Relaxed surfaces of La5Bi3 (P63/mcm)

Miller indices refer to the conventional cell with roughly a = 9.7 Å, c = 6.7 Å. A slab's termination, or an adsorbate's site, needn't be the most stable one. Unless it was free, the lattice is the bulk crystal's, which may come from another functional.

A (0001) slab with N added as an adsorbate (12 Bi, 20 La and 1 N atoms), relaxed in RPBE with the first 25 atoms held:
33
Lattice="9.8248 0 0 -4.9124 8.5085 0 0 0 29.2826" pbc="T T F"
La 4.912 2.836 6.769
Bi 6.059 0.034 8.17
Bi 1.912 3.245 8.17
Bi 6.766 5.23 8.17
La -1.259 2.215 8.539
La 3.624 6.31 8.539
La -2.365 8.492 8.539
La 0 5.672 9.832
La 4.912 2.836 9.983
La 7.314 0.018 11.7
La 1.271 2.166 11.7
Bi -1.864 3.3 11.705
Bi 2.986 5.244 11.705
La 6.152 6.325 11.7
Bi -1.122 8.473 11.705
La 4.912 2.836 13.395
La 0 5.672 13.387
Bi 6.035 0.036 15.077
La -1.24 2.183 15.082
Bi 1.926 3.264 15.077
Bi 6.776 5.208 15.077
La 3.642 6.343 15.082
La -2.402 8.491 15.082
La 0 5.672 16.799
La 4.912 2.836 16.95
La 1.319 2.266 18.281
La 6.182 6.234 18.274
Bi 3.017 5.199 18.501
Bi -1.249 8.457 18.494
Bi -1.775 3.407 18.634
La 7.268 0.068 18.807
N 1.609 7.752 20.635
La 0.384 6.167 20.66

A (0001) slab with N added as an adsorbate (12 Bi, 20 La and 1 N atoms), relaxed in RPBE with the first 25 atoms held:
33
Lattice="9.8248 0 0 -4.9124 8.5085 0 0 0 29.2826" pbc="T T F"
La 4.912 2.836 6.769
Bi 6.059 0.034 8.17
Bi 1.912 3.245 8.17
Bi 6.766 5.23 8.17
La -1.259 2.215 8.539
La 3.624 6.31 8.539
La -2.365 8.492 8.539
La 0 5.672 9.832
La 4.912 2.836 9.983
La 7.314 0.018 11.7
La 1.271 2.166 11.7
Bi -1.864 3.3 11.705
Bi 2.986 5.244 11.705
La 6.152 6.325 11.7
Bi -1.122 8.473 11.705
La 4.912 2.836 13.395
La 0 5.672 13.387
Bi 6.035 0.036 15.077
La -1.24 2.183 15.082
Bi 1.926 3.264 15.077
Bi 6.776 5.208 15.077
La 3.642 6.343 15.082
La -2.402 8.491 15.082
La 0 5.672 16.799
La 4.912 2.836 16.95
N 0 0.001 17.262
La 7.595 0.029 18.127
La 1.141 1.916 18.127
La 6.002 6.562 18.127
Bi -1.882 3.365 18.675
Bi 2.94 5.194 18.673
Bi -1.055 8.453 18.675
La 0.003 5.669 20.075

A (0001) slab (12 Bi and 20 La atoms), relaxed in RPBE with the first 25 atoms held:
32
Lattice="9.8248 0 0 -4.9124 8.5085 0 0 0 29.2826" pbc="T T F"
La 4.912 2.836 6.769
Bi 6.059 0.034 8.17
Bi 1.912 3.245 8.17
Bi 6.766 5.23 8.17
La -1.259 2.215 8.539
La 3.624 6.31 8.539
La -2.365 8.492 8.539
La 0 5.672 9.832
La 4.912 2.836 9.983
La 7.314 0.018 11.7
La 1.271 2.166 11.7
Bi -1.864 3.3 11.705
Bi 2.986 5.244 11.705
La 6.152 6.325 11.7
Bi -1.122 8.473 11.705
La 4.912 2.836 13.395
La 0 5.672 13.387
Bi 6.035 0.036 15.077
La -1.24 2.183 15.082
Bi 1.926 3.264 15.077
Bi 6.776 5.208 15.077
La 3.642 6.343 15.082
La -2.402 8.491 15.082
La 0 5.672 16.799
La 4.912 2.836 16.95
La 1.29 2.187 18.239
La 6.158 6.291 18.235
La 2.367 8.506 18.233
Bi -1.86 3.261 18.612
Bi 2.987 5.243 18.613
Bi -1.142 8.459 18.611
La -0.017 5.646 20.024
